Relaxed point defects in TaNbHf2C4 (P2/m)

Each is one defect in a periodic cell, named by the atoms that it adds and removes. Nearby atoms may have rearranged, and its site needn't be the most stable one. Unless it was free, the lattice is the bulk crystal's, which may come from another functional.

Cu in place of one Hf atom (C36CuHf17Nb9Ta9), relaxed in r2SCAN:
72
Lattice="0 9.6393 0 7.4248 3.2131 -5.2656 -9.2772 3.2131 -5.2593" pbc="T T T"
Ta -1.81 6.429 -10.499
C -0.944 8.062 -9.314
C -0.926 11.248 -9.264
C -0.939 14.43 -9.32
Hf -2.723 4.846 -7.913
Hf 2.751 4.847 -7.907
Hf -5.543 6.426 -7.878
Hf -2.736 8.014 -7.908
Hf 2.738 8.006 -7.905
Hf -5.554 9.64 -7.89
Hf 0.001 9.598 -7.907
Hf -2.759 11.246 -7.915
Hf 2.773 11.249 -7.886
Hf -5.541 12.857 -7.877
Hf 0.008 12.897 -7.911
Cu 0.004 6.434 -7.335
C 3.694 6.429 -6.553
C -1.847 12.862 -6.554
C -4.611 4.822 -6.542
C 0.964 4.783 -6.498
C -7.427 6.433 -6.544
C -1.898 6.432 -6.495
C -4.621 8.038 -6.532
C 0.959 8.076 -6.492
C -7.426 9.634 -6.548
C -1.855 9.632 -6.544
C 3.702 9.636 -6.545
C -4.613 11.243 -6.542
C 0.937 11.248 -6.538
C -7.421 12.854 -6.54
C 3.709 12.859 -6.545
Ta 1.883 3.209 -5.251
Nb -0.906 4.837 -5.296
Nb 4.652 4.82 -5.271
Ta -3.74 6.416 -5.252
Ta 1.851 6.427 -5.28
Nb -6.525 8.034 -5.262
Nb -0.918 8.021 -5.285
Nb 4.619 8.033 -5.283
Ta -3.711 9.645 -5.268
Nb -0.891 11.247 -5.277
Nb 4.68 11.25 -5.261
Ta -3.669 12.863 -5.294
Nb -6.525 4.781 -5.221
Ta 1.878 9.647 -5.249
Nb -6.514 11.289 -5.226
C -5.525 3.212 -4.052
C 0.013 3.211 -3.993
C 5.593 3.215 -3.988
C -2.798 4.818 -3.995
C 2.786 4.819 -3.992
C -5.56 6.421 -3.987
C 0.009 6.43 -3.993
C 5.58 6.423 -3.994
C -2.797 8.042 -3.994
C 2.786 8.036 -3.989
C 0.01 9.646 -3.987
C 5.584 9.648 -3.998
C -5.557 9.65 -3.993
C -2.793 11.243 -4.002
C 2.78 11.249 -3.997
Hf -1.872 3.213 -2.652
Hf 0.927 4.819 -2.657
Hf -1.871 6.424 -2.654
Hf 0.933 1.61 -2.614
Hf 0.931 8.034 -2.633
Hf -1.858 9.646 -2.633
C -0.921 1.613 -1.284
C -0.921 4.82 -1.287
C -0.923 8.03 -1.285
Ta -0.023 3.229 -0.032
Ta -0.016 6.412 -0.035

Cu in place of one Ta atom (C36CuHf18Nb9Ta8), relaxed in r2SCAN:
72
Lattice="0 9.6393 0 7.4248 3.2131 -5.2656 -9.2772 3.2131 -5.2593" pbc="T T T"
C -0.924 11.248 -9.252
C -0.9 8.098 -9.221
C -0.893 14.392 -9.223
Hf 2.788 4.821 -7.893
Hf -0.007 6.428 -7.912
Hf -2.776 8.016 -7.932
Hf 0.016 9.652 -7.869
Hf -2.761 11.246 -7.909
Hf 2.804 11.249 -7.88
Hf 0.019 12.845 -7.868
Hf -2.766 14.484 -7.946
C -1.866 6.429 -6.554
C -7.339 12.852 -6.578
C -4.619 4.824 -6.533
C 0.942 4.824 -6.528
C -7.445 6.425 -6.528
C 3.692 6.436 -6.539
C -4.63 8.039 -6.531
C 0.938 8.033 -6.527
C -7.433 9.645 -6.534
C -1.866 9.636 -6.535
C 3.697 9.634 -6.54
C -4.617 11.242 -6.535
C 0.943 11.247 -6.526
C -1.863 12.858 -6.54
C 3.708 12.856 -6.532
Nb -6.554 4.802 -5.255
Nb -0.935 4.826 -5.288
Nb 4.694 4.786 -5.268
Ta -3.727 6.428 -5.288
Ta 1.863 6.427 -5.257
Ta 7.404 6.378 -5.271
Nb -0.929 8.036 -5.258
Nb 4.658 8.034 -5.294
Ta -3.71 9.637 -5.266
Nb -6.532 11.264 -5.258
Nb 4.709 11.286 -5.274
Ta -3.724 12.858 -5.289
Ta 1.873 3.212 -5.234
Nb -6.522 8.035 -5.232
Ta 1.875 9.645 -5.239
Nb -0.921 11.242 -5.235
Cu -8.835 3.201 -5.149
C -5.562 3.213 -3.992
C 0.004 3.212 -3.988
C 5.476 3.218 -3.965
C -2.803 4.823 -4.003
C 2.757 4.825 -3.989
C -5.557 6.434 -3.988
C 0.009 6.433 -3.991
C 5.574 6.425 -3.991
C -2.794 8.036 -3.997
C 2.774 8.031 -3.995
C -5.55 9.636 -3.988
C 0.009 9.641 -3.972
C 5.584 9.645 -3.995
C -2.796 11.246 -3.997
C 2.759 11.248 -3.99
Hf -1.881 3.232 -2.661
Hf -1.876 6.411 -2.662
Hf 3.741 9.647 -2.657
Hf 0.901 1.591 -2.585
Hf 3.671 3.212 -2.605
Hf -4.658 4.821 -2.646
Hf 0.904 4.824 -2.616
Hf 3.712 6.426 -2.634
Hf 0.914 8.047 -2.599
Hf -1.84 9.642 -2.591
C -0.974 1.68 -1.294
C -0.934 4.822 -1.274
C -0.966 7.968 -1.296
Ta -0.007 6.48 -0.008

Cu in place of one Nb atom (C36CuHf18Nb8Ta9), relaxed in r2SCAN:
72
Lattice="0 9.6393 0 7.4248 3.2131 -5.2656 -9.2772 3.2131 -5.2593" pbc="T T T"
C -0.937 11.244 -9.257
C -0.93 14.465 -9.26
C -1.011 8.037 -9.24
Hf 2.803 4.813 -7.874
Hf 0.017 6.451 -7.947
Hf -2.817 8.032 -7.869
Hf 0.007 9.623 -7.935
Hf -2.782 11.246 -7.895
Hf 2.799 11.257 -7.874
Hf -5.579 12.868 -7.858
Hf 0.021 12.853 -7.909
Hf -2.756 14.467 -7.914
Hf -5.591 6.411 -7.846
C -4.558 4.82 -6.563
C 0.939 4.824 -6.537
C -1.852 6.431 -6.541
C 3.709 6.431 -6.534
C -4.641 8.031 -6.525
C 0.936 8.035 -6.55
C -7.444 9.642 -6.54
C -1.863 9.645 -6.538
C 3.705 9.639 -6.533
C 0.937 11.244 -6.531
C -4.631 11.252 -6.53
C -1.851 12.848 -6.541
C 3.708 12.854 -6.532
Ta -9.222 3.247 -5.265
Ta -3.74 3.227 -5.263
Nb -0.939 4.827 -5.285
Ta -9.234 6.399 -5.26
Ta -3.76 6.412 -5.259
Ta 1.85 6.43 -5.285
Nb -6.513 7.982 -5.266
Nb -0.94 8.033 -5.288
Nb 4.645 8.033 -5.263
Ta 1.856 9.643 -5.26
Nb -0.924 11.244 -5.262
Nb -6.502 11.302 -5.268
Ta 1.863 3.213 -5.241
Nb 4.659 4.818 -5.24
Ta -3.733 9.642 -5.239
Nb 4.656 11.253 -5.242
Cu -6.083 4.806 -5.138
C -5.524 3.154 -3.961
C 0.005 3.213 -3.993
C 5.56 3.215 -3.985
C -2.793 4.82 -3.997
C 2.77 4.819 -3.994
C 0 6.429 -3.999
C 5.559 6.431 -3.984
C -5.531 6.485 -3.96
C -2.789 8.04 -3.993
C 2.774 8.039 -3.997
C -5.547 9.641 -3.983
C 0.008 9.644 -3.993
C 5.575 9.638 -3.989
C -2.782 11.243 -3.994
C 2.775 11.247 -3.978
Hf 0.904 4.839 -2.658
Hf 0.909 8.018 -2.659
Hf 0.942 1.609 -2.593
Hf -1.853 3.214 -2.629
Hf -4.646 4.821 -2.647
Hf -1.872 6.429 -2.646
Hf 3.69 6.43 -2.618
Hf -1.839 9.642 -2.617
C -0.919 1.61 -1.265
C 1.802 3.279 -1.294
C -0.932 4.828 -1.271
C -0.927 8.028 -1.271
C 1.808 9.582 -1.295
Ta 0.013 6.428 -0.023

Cu in place of one C atom (C35CuHf18Nb9Ta9), relaxed in r2SCAN:
72
Lattice="0 9.6393 0 7.4248 3.2131 -5.2656 -9.2772 3.2131 -5.2593" pbc="T T T"
Ta -1.844 6.429 -10.514
C -0.938 8.038 -9.262
C -0.933 11.249 -9.257
C -0.929 14.457 -9.264
Hf 0.125 6.422 -8.005
Hf -2.834 8.126 -7.995
Hf -2.836 14.369 -7.993
Hf -5.552 6.427 -7.88
Hf 2.805 8.032 -7.861
Hf -5.576 9.645 -7.882
Hf 0.001 9.634 -7.891
Hf -2.771 11.248 -7.875
Hf 2.784 11.266 -7.876
Hf -5.576 12.853 -7.881
Hf 0.002 12.867 -7.891
C -4.631 4.819 -6.536
C 0.951 4.818 -6.535
C -7.432 6.426 -6.536
Cu -1.841 6.428 -6.494
C 3.712 6.428 -6.537
C -4.634 8.036 -6.533
C 0.948 8.039 -6.528
C -7.427 9.641 -6.541
C -1.862 9.641 -6.539
C 3.71 9.642 -6.534
C -4.625 11.248 -6.531
C 0.943 11.247 -6.529
C -7.427 12.856 -6.538
C -1.857 12.854 -6.541
C 3.709 12.855 -6.544
Ta -3.711 3.231 -5.259
Nb -6.519 4.818 -5.285
Nb 4.631 4.807 -5.281
Ta -9.254 6.424 -5.272
Ta 1.836 6.428 -5.271
Nb -6.503 8.064 -5.258
Ta -9.255 9.639 -5.27
Ta -3.698 9.617 -5.263
Ta 1.889 9.64 -5.268
Nb -6.488 11.222 -5.269
Nb -0.942 11.249 -5.276
Nb 4.624 11.263 -5.277
Ta 1.881 12.853 -5.273
Nb -0.841 4.671 -5.174
Ta -3.886 6.435 -5.166
Nb 4.667 8.035 -5.248
Nb -0.837 8.185 -5.175
C -5.535 3.212 -3.993
C 0.026 3.204 -3.963
C 5.573 3.215 -3.999
C -2.79 4.817 -3.986
C 2.784 4.821 -3.995
C -5.575 6.432 -3.962
C 0.023 6.427 -3.982
C 5.569 6.444 -3.999
C -2.797 8.038 -3.986
C 2.784 8.037 -3.998
C -5.558 9.641 -3.985
C 5.572 9.626 -4.001
C 0.028 9.653 -3.963
C -2.786 11.248 -3.991
C 2.786 11.247 -3.989
Hf -1.854 6.43 -2.662
Hf -1.861 3.212 -2.61
Hf 0.942 4.828 -2.611
Hf 0.944 8.029 -2.613
Hf -1.863 9.644 -2.614
Hf -4.622 11.233 -2.628
Hf 0.93 11.247 -2.644
C -0.912 1.609 -1.268
C -0.92 4.821 -1.271
C -0.915 8.033 -1.27
